Relaxed structures: R-3m SrZrN2(10-14) on P4/nmm LaCuOS(101)

3 cells of SrZrN2(10-14) on 2 of LaCuOS(101), with [12-3-1] along [010]; the film is strained by +4.3% and −0.6% in the plane and −0.6% along its normal. The learned potential PET-MAD placed the film on the substrate, for up to three pairs of terminations. DFT then relaxed up to 6 Å on each side of the interface, with the rest of the substrate held and the rest of the film rigid, and the same atoms of each slab alone.

The interface (24 Cu, 24 La, 60 N, 24 O, 24 S, 30 Sr and 30 Zr atoms), relaxed in r2SCAN+rVV10:
216
Lattice="-7.929 0 0 -3.9645 -9.3466 0 0 0 60.48" pbc="T T F"
S -7.924 -8.043 7.851
S -3.959 -8.043 7.851
O -7.931 -4.522 8.206
O -3.966 -4.522 8.206
Cu -9.908 -8.789 8.626
Cu -5.944 -8.789 8.626
La -9.918 -5.618 8.668
La -5.954 -5.618 8.668
La -7.931 -2.575 9.515
La -3.966 -2.575 9.515
O -5.948 -3.671 9.983
O -1.984 -3.671 9.983
Cu -7.926 -8.277 10.211
Cu -3.962 -8.277 10.211
S -5.94 -0.328 10.755
S -1.975 -0.328 10.755
S -7.924 -6.244 11.303
S -3.959 -6.244 11.303
Cu -9.912 -7.539 11.846
Cu -5.947 -7.539 11.846
O -7.929 -2.907 11.807
O -3.964 -2.907 11.807
La -5.949 -4.031 12.378
La -1.984 -4.031 12.378
La -7.929 -0.907 13.1
La -3.965 -0.907 13.1
Cu -7.929 -6.726 13.637
Cu -3.965 -6.726 13.637
O -5.947 -2.053 13.637
O -1.982 -2.053 13.637
S -9.911 -7.947 14.208
S -5.947 -7.947 14.208
S -7.929 -4.665 14.86
S -3.965 -4.665 14.86
Cu -9.911 -5.886 15.432
Cu -5.947 -5.886 15.432
O -7.929 -1.212 15.432
O -3.965 -1.212 15.432
La -5.947 -2.359 15.969
La -1.982 -2.359 15.969
La -7.929 -8.572 16.69
La -3.965 -8.572 16.69
Cu -7.929 -5.045 17.227
Cu -3.965 -5.045 17.227
O -5.947 -0.371 17.227
O -1.982 -0.371 17.227
S -9.911 -6.265 17.799
S -5.947 -6.265 17.799
S -7.929 -2.983 18.45
S -3.965 -2.983 18.45
O -7.929 -8.877 19.022
O -3.965 -8.877 19.022
Cu -5.947 -4.204 19.022
Cu -1.982 -4.204 19.022
La -5.947 -0.677 19.559
La -1.982 -0.677 19.559
La -7.929 -6.89 20.28
La -3.965 -6.89 20.28
O -9.911 -8.037 20.817
O -5.947 -8.037 20.817
Cu -7.929 -3.363 20.817
Cu -3.965 -3.363 20.817
S -5.947 -4.584 21.389
S -1.982 -4.584 21.389
S -7.929 -1.302 22.04
S -3.965 -1.302 22.04
O -7.929 -7.196 22.612
O -3.965 -7.196 22.612
Cu -5.947 -2.522 22.612
Cu -1.982 -2.522 22.612
La -9.911 -8.342 23.149
La -5.947 -8.342 23.149
La -7.933 -5.239 23.903
La -3.933 -5.255 23.983
Cu -4.052 -1.812 24.317
Cu -8.017 -1.675 24.431
O -9.901 -6.366 24.528
O -5.93 -6.361 24.508
S -5.979 -3.063 24.925
S -1.952 -3.053 24.944
S -3.927 -8.839 25.391
S -7.972 -8.917 25.547
Cu -5.965 -0.994 25.876
Cu -2.303 -1.091 25.953
O -7.91 -5.618 26.328
O -3.916 -5.643 26.494
La -5.932 -6.722 26.777
La -9.884 -6.719 26.903
Cu -8.123 -0.499 27.308
La -7.894 -3.662 27.543
Cu -4.153 -0.491 27.714
La -3.874 -3.693 28.053
S -6.18 -1.294 28.183
O -9.704 -4.755 28.344
O -5.962 -4.827 28.331
S -2.077 -1.167 28.259
N -3.697 -3.613 30.438
Sr -5.171 -6.296 30.51
Sr -7.684 -0.078 30.49
N -10.327 -6.842 30.631
Sr -6.364 -3.213 30.622
Zr -9.583 -4.816 30.764
Zr -3.001 -1.507 30.886
N -4.905 -0.547 30.85
N -6.199 -8.599 30.965
Zr -8.284 -7.855 30.986
N -7.584 -5.599 30.958
N -8.743 -2.486 30.953
N -8.191 -7.753 33.043
N -9.523 -4.648 32.964
N -2.858 -1.534 32.984
Zr -6.022 -8.626 33.139
Sr -10.78 -7.146 33.113
Zr -7.414 -5.498 33.132
Sr -4.13 -4.042 33.084
Zr -8.735 -2.433 33.058
Sr -5.483 -0.927 33.167
N -5.34 -6.448 33.252
N -6.643 -3.381 33.259
N -7.987 -0.208 33.262
N -5.99 -8.574 35.406
N -7.312 -5.459 35.406
N -8.633 -2.343 35.406
Zr -5.247 -6.454 35.515
Zr -6.569 -3.339 35.515
Zr -7.89 -0.223 35.515
Sr -8.551 -7.952 35.553
Sr -9.872 -4.836 35.553
Sr -3.265 -1.721 35.553
N -3.153 -7.232 35.713
N -4.474 -4.116 35.713
N -5.796 -1.001 35.713
N -5.153 -6.31 37.829
N -6.474 -3.195 37.829
N -7.795 -0.079 37.829
Zr -11.017 -7.306 37.938
Zr -4.409 -4.19 37.938
Zr -5.731 -1.074 37.938
Sr -6.392 -8.803 37.976
Sr -7.713 -5.688 37.976
Sr -1.106 -2.572 37.976
N -8.923 -8.083 38.136
N -2.315 -4.968 38.136
N -3.637 -1.852 38.136
N -10.922 -7.161 40.252
N -4.315 -4.046 40.252
N -5.636 -0.93 40.252
Zr -8.858 -8.157 40.361
Sr -5.554 -6.539 40.399
Zr -2.25 -5.041 40.361
Sr -6.875 -3.423 40.399
Zr -3.572 -1.926 40.361
Sr -0.268 -0.308 40.399
N -6.764 -8.934 40.559
N -8.085 -5.819 40.559
N -1.478 -2.703 40.559
N -8.763 -8.013 42.675
N -2.156 -4.897 42.675
N -3.477 -1.782 42.675
Zr -6.699 -9.008 42.784
Sr -3.395 -7.39 42.822
Zr -8.02 -5.892 42.784
Sr -4.716 -4.274 42.822
Zr -1.412 -2.777 42.784
Sr -6.038 -1.159 42.822
N -5.926 -6.67 42.982
N -7.247 -3.555 42.982
N -0.64 -0.439 42.982
N -6.604 -8.864 45.098
N -7.925 -5.748 45.098
N -1.318 -2.633 45.098
Sr -9.165 -8.241 45.246
Zr -5.861 -6.744 45.207
Sr -2.557 -5.126 45.246
Zr -7.182 -3.628 45.207
Sr -3.879 -2.01 45.246
Zr -0.575 -0.513 45.207
N -3.767 -7.521 45.405
N -5.088 -4.406 45.405
N -6.41 -1.29 45.405
N -5.766 -6.599 47.521
N -7.088 -3.484 47.521
N -0.48 -0.368 47.521
Zr -3.702 -7.595 47.63
Zr -5.023 -4.479 47.63
Zr -6.345 -1.364 47.63
Sr -7.005 -9.093 47.669
Sr -8.327 -5.977 47.669
Sr -1.719 -2.861 47.669
N -9.537 -8.373 47.829
N -2.929 -5.257 47.829
N -4.25 -2.142 47.829
N -3.605 -7.45 49.96
N -4.927 -4.335 49.96
N -6.248 -1.219 49.96
Zr -9.504 -8.474 50.083
Sr -6.126 -6.765 50.072
Zr -2.896 -5.358 50.083
Sr -7.447 -3.65 50.072
Zr -4.218 -2.243 50.083
Sr -0.84 -0.534 50.072
N -7.369 -9.187 50.207
N -8.691 -6.072 50.207
N -2.083 -2.956 50.207
Zr -7.257 -9.127 52.282
N -9.355 -8.399 52.278
Zr -8.578 -6.011 52.282
N -2.747 -5.284 52.278
Zr -1.971 -2.896 52.282
N -4.069 -2.168 52.278
N -6.553 -7.102 52.484
N -7.875 -3.987 52.484
N -1.267 -0.871 52.484
Sr -3.89 -7.639 52.676
Sr -5.212 -4.524 52.676
Sr -6.533 -1.408 52.676

The strained slab of R-3m SrZrN2(10-14) alone (60 N, 30 Sr and 30 Zr atoms), relaxed in r2SCAN+rVV10:
120
Lattice="-7.929 0 0 -3.9645 -9.3466 0 0 0 35.84" pbc="T T F"
Sr -5.044 -6.294 6.851
Sr -6.366 -3.178 6.851
Sr -7.688 -0.063 6.851
N -10.28 -6.808 7.041
N -3.672 -3.692 7.041
N -4.994 -0.577 7.041
N -6.168 -8.612 7.245
Zr -8.278 -7.918 7.237
N -7.49 -5.497 7.245
Zr -9.6 -4.802 7.237
N -8.811 -2.381 7.245
Zr -2.992 -1.687 7.237
N -8.151 -7.826 9.308
N -9.473 -4.711 9.308
N -2.865 -1.595 9.308
Zr -6.04 -8.586 9.416
Zr -7.362 -5.47 9.416
Zr -8.684 -2.355 9.416
Sr -10.73 -7.178 9.458
Sr -4.122 -4.062 9.458
Sr -5.444 -0.947 9.458
N -5.322 -6.481 9.559
N -6.643 -3.365 9.559
N -7.965 -0.25 9.559
N -5.973 -8.57 11.724
N -7.294 -5.454 11.724
N -8.616 -2.339 11.724
Zr -5.23 -6.45 11.833
Zr -6.551 -3.334 11.833
Zr -7.873 -0.218 11.833
Sr -8.534 -7.947 11.871
Sr -9.855 -4.832 11.871
Sr -3.248 -1.716 11.871
N -3.136 -7.227 12.031
N -4.457 -4.112 12.031
N -5.779 -0.996 12.031
N -5.135 -6.306 14.147
N -6.457 -3.19 14.147
N -7.778 -0.074 14.147
Sr -6.374 -8.799 14.295
Zr -11 -7.301 14.256
Sr -7.696 -5.683 14.295
Zr -4.392 -4.185 14.256
Sr -1.088 -2.567 14.295
Zr -5.714 -1.07 14.256
N -8.906 -8.079 14.454
N -2.298 -4.963 14.454
N -3.619 -1.847 14.454
N -10.905 -7.157 16.57
N -4.298 -4.041 16.57
N -5.619 -0.926 16.57
Zr -8.84 -8.152 16.68
Sr -5.537 -6.534 16.718
Zr -2.233 -5.037 16.68
Sr -6.858 -3.419 16.718
Zr -3.554 -1.921 16.68
Sr -0.251 -0.303 16.718
N -6.746 -8.93 16.878
N -8.068 -5.814 16.878
N -1.46 -2.699 16.878
N -8.746 -8.008 18.994
N -2.138 -4.892 18.994
N -3.46 -1.777 18.994
Zr -6.681 -9.003 19.103
Sr -3.378 -7.386 19.141
Zr -8.003 -5.888 19.103
Sr -4.699 -4.27 19.141
Zr -1.395 -2.772 19.103
Sr -6.021 -1.154 19.141
N -5.909 -6.665 19.301
N -7.23 -3.55 19.301
N -0.623 -0.434 19.301
N -6.587 -8.859 21.417
N -7.908 -5.744 21.417
N -1.301 -2.628 21.417
Zr -5.844 -6.739 21.526
Zr -7.165 -3.623 21.526
Zr -0.558 -0.508 21.526
Sr -9.147 -8.237 21.564
Sr -2.54 -5.121 21.564
Sr -3.861 -2.006 21.564
N -3.749 -7.517 21.724
N -5.071 -4.401 21.724
N -6.393 -1.286 21.724
N -5.749 -6.595 23.84
N -7.071 -3.479 23.84
N -0.463 -0.364 23.84
Zr -3.684 -7.59 23.949
Zr -5.006 -4.475 23.949
Zr -6.327 -1.359 23.949
Sr -6.988 -9.088 23.987
Sr -8.31 -5.972 23.987
Sr -1.702 -2.857 23.987
N -9.519 -8.368 24.147
N -2.912 -5.253 24.147
N -4.233 -2.137 24.147
N -3.588 -7.446 26.278
N -4.91 -4.33 26.278
N -6.231 -1.214 26.278
Zr -9.487 -8.469 26.401
Sr -6.109 -6.761 26.39
Zr -2.879 -5.354 26.401
Sr -7.43 -3.645 26.39
Zr -4.201 -2.238 26.401
Sr -0.823 -0.529 26.39
N -7.352 -9.183 26.525
N -8.674 -6.067 26.525
N -2.066 -2.952 26.525
Zr -7.24 -9.122 28.601
N -9.337 -8.395 28.597
Zr -8.561 -6.006 28.601
N -2.73 -5.279 28.597
Zr -1.954 -2.891 28.601
N -4.051 -2.164 28.597
N -6.536 -7.098 28.803
N -7.858 -3.982 28.803
N -1.25 -0.867 28.803
Sr -3.873 -7.635 28.994
Sr -5.195 -4.519 28.994
Sr -6.516 -1.403 28.994

The interface (24 Cu, 24 La, 60 N, 24 O, 24 S, 30 Sr and 30 Zr atoms), relaxed in r2SCAN+rVV10:
216
Lattice="-7.929 0 0 -3.9645 -9.3466 0 0 0 60.48" pbc="T T F"
La -7.927 -2.363 7.779
La -3.963 -2.363 7.779
O -5.945 -3.402 7.976
O -1.98 -3.402 7.976
S -5.94 -0.116 8.639
S -1.976 -0.116 8.639
Cu -7.924 -8.339 8.754
Cu -3.959 -8.339 8.754
S -7.926 -6.191 9.498
S -3.962 -6.191 9.498
O -7.927 -2.828 9.933
O -3.962 -2.828 9.933
Cu -9.911 -7.361 10.153
Cu -5.946 -7.361 10.153
La -5.947 -4.041 10.384
La -1.983 -4.041 10.384
La -7.931 -0.879 11.313
La -3.966 -0.879 11.313
Cu -7.925 -6.699 11.816
Cu -3.961 -6.699 11.816
O -5.946 -2.064 11.763
O -1.982 -2.064 11.763
S -9.906 -7.974 12.418
S -5.941 -7.974 12.418
S -7.929 -4.665 13.009
S -3.965 -4.665 13.009
Cu -9.911 -5.886 13.58
Cu -5.947 -5.886 13.58
O -7.929 -1.212 13.58
O -3.965 -1.212 13.58
La -5.947 -2.359 14.117
La -1.982 -2.359 14.117
La -7.929 -8.572 14.839
La -3.965 -8.572 14.839
Cu -7.929 -5.045 15.376
Cu -3.965 -5.045 15.376
O -5.947 -0.371 15.376
O -1.982 -0.371 15.376
S -9.911 -6.265 15.947
S -5.947 -6.265 15.947
S -7.929 -2.983 16.599
S -3.965 -2.983 16.599
O -7.929 -8.877 17.171
O -3.965 -8.877 17.171
Cu -5.947 -4.204 17.171
Cu -1.982 -4.204 17.171
La -5.947 -0.677 17.708
La -1.982 -0.677 17.708
La -7.929 -6.89 18.429
La -3.965 -6.89 18.429
O -9.911 -8.037 18.966
O -5.947 -8.037 18.966
Cu -7.929 -3.363 18.966
Cu -3.965 -3.363 18.966
S -5.947 -4.584 19.537
S -1.982 -4.584 19.537
S -7.929 -1.302 20.189
S -3.965 -1.302 20.189
O -7.929 -7.196 20.761
O -3.965 -7.196 20.761
Cu -5.947 -2.522 20.761
Cu -1.982 -2.522 20.761
La -9.911 -8.342 21.298
La -5.947 -8.342 21.298
La -7.929 -5.208 22.019
La -3.965 -5.208 22.019
O -9.911 -6.355 22.556
O -5.947 -6.355 22.556
Cu -7.929 -1.682 22.556
Cu -3.965 -1.682 22.556
S -5.947 -2.902 23.128
S -1.982 -2.902 23.128
S -3.962 -8.961 23.722
S -7.928 -8.98 23.785
O -3.966 -5.483 24.348
O -7.929 -5.519 24.383
Cu -5.939 -0.895 24.38
Cu -1.964 -0.878 24.383
La -9.931 -6.68 24.842
La -5.929 -6.651 24.855
La -7.931 -3.6 25.748
La -3.978 -3.516 25.725
Cu -7.863 -0.201 25.974
O -2.031 -4.693 26.144
Cu -3.991 -0.154 26.066
O -5.906 -4.705 26.2
S -1.96 -1.398 26.725
S -5.98 -1.38 26.775
Cu -5.866 -8.582 27.297
S -3.916 -7.448 27.319
Cu -9.87 -8.58 27.549
S -7.848 -7.498 27.525
O -8.029 -4.157 28.199
La -10.006 -5.298 28.39
O -3.92 -3.982 28.404
La -5.863 -5.154 28.535
Sr -8.111 -1.995 29.302
Sr -6.408 -8.697 30.43
N -6.174 -3.029 30.549
N -5.228 -6.385 30.602
N -11.578 -9.255 30.706
Zr -4.15 -3.516 30.783
Sr -7.892 -5.555 30.853
N -2.361 -4.97 30.881
N -8.933 -7.905 31.043
Zr -3.211 -7.08 31.035
N -3.587 -1.567 31.012
Zr -5.619 -0.596 31.002
N -4.212 -3.724 32.999
Sr -6.874 -3.142 33.024
N -3.07 -6.968 33.076
Sr -5.571 -6.264 33.147
N -5.606 -0.664 33.065
Sr -0.33 -0.157 33.134
Zr -8.767 -7.838 33.234
Zr -2.216 -4.637 33.198
Zr -3.437 -1.592 33.204
N -6.75 -8.739 33.342
N -8.093 -5.642 33.312
N -1.471 -2.571 33.394
N -8.716 -7.756 35.46
N -2.108 -4.64 35.46
N -3.43 -1.524 35.46
Zr -6.651 -8.751 35.569
Sr -3.347 -7.133 35.607
Zr -7.973 -5.635 35.569
Sr -4.669 -4.018 35.607
Zr -1.365 -2.52 35.569
Sr -5.99 -0.902 35.607
N -5.878 -6.413 35.767
N -7.2 -3.298 35.767
N -0.593 -0.182 35.767
N -6.556 -8.607 37.883
N -7.878 -5.491 37.883
N -1.271 -2.376 37.883
Sr -9.117 -7.984 38.03
Zr -5.813 -6.487 37.992
Sr -2.51 -4.869 38.03
Zr -7.135 -3.371 37.992
Sr -3.831 -1.753 38.03
Zr -0.527 -0.256 37.992
N -3.719 -7.264 38.19
N -5.041 -4.149 38.19
N -6.362 -1.033 38.19
N -5.719 -6.343 40.306
N -7.04 -3.227 40.306
N -0.433 -0.111 40.306
Zr -3.654 -7.338 40.415
Zr -4.976 -4.222 40.415
Zr -6.297 -1.107 40.415
Sr -6.958 -8.836 40.453
Sr -8.28 -5.72 40.453
Sr -1.672 -2.604 40.453
N -9.489 -8.116 40.613
N -2.882 -5 40.613
N -4.203 -1.885 40.613
N -3.56 -7.194 42.729
N -4.881 -4.078 42.729
N -6.203 -0.963 42.729
Zr -9.424 -8.189 42.838
Zr -2.817 -5.074 42.838
Zr -4.138 -1.958 42.838
Sr -6.12 -6.571 42.877
Sr -7.442 -3.456 42.877
Sr -0.834 -0.34 42.877
N -7.33 -8.967 43.037
N -8.652 -5.851 43.037
N -2.044 -2.736 43.037
N -9.329 -8.045 45.152
N -2.722 -4.929 45.152
N -4.043 -1.814 45.152
Zr -7.265 -9.04 45.261
Sr -3.961 -7.423 45.3
Zr -8.586 -5.925 45.261
Sr -5.283 -4.307 45.3
Zr -1.979 -2.809 45.261
Sr -6.604 -1.191 45.3
N -6.492 -6.703 45.46
N -7.814 -3.587 45.46
N -1.206 -0.471 45.46
N -7.17 -8.896 47.576
N -8.492 -5.781 47.576
N -1.884 -2.665 47.576
Sr -9.731 -8.274 47.723
Zr -6.427 -6.776 47.685
Sr -3.123 -5.158 47.723
Zr -7.749 -3.66 47.685
Sr -4.445 -2.043 47.723
Zr -1.141 -0.545 47.685
N -4.333 -7.554 47.883
N -5.655 -4.438 47.883
N -6.976 -1.323 47.883
N -6.331 -6.631 50.014
N -7.652 -3.516 50.014
N -1.045 -0.4 50.014
Sr -7.53 -9.062 50.126
Zr -4.3 -7.655 50.137
Sr -8.851 -5.946 50.126
Zr -5.622 -4.54 50.137
Sr -2.244 -2.831 50.126
Zr -6.943 -1.424 50.137
N -10.095 -8.369 50.261
N -3.487 -5.253 50.261
N -4.809 -2.138 50.261
Zr -9.982 -8.308 52.336
N -4.151 -7.58 52.332
Zr -3.375 -5.192 52.336
N -5.473 -4.465 52.332
Zr -4.696 -2.077 52.336
N -6.794 -1.349 52.332
N -9.279 -6.283 52.539
N -2.671 -3.168 52.539
N -3.993 -0.052 52.539
Sr -6.616 -6.82 52.73
Sr -7.937 -3.705 52.73
Sr -1.33 -0.589 52.73
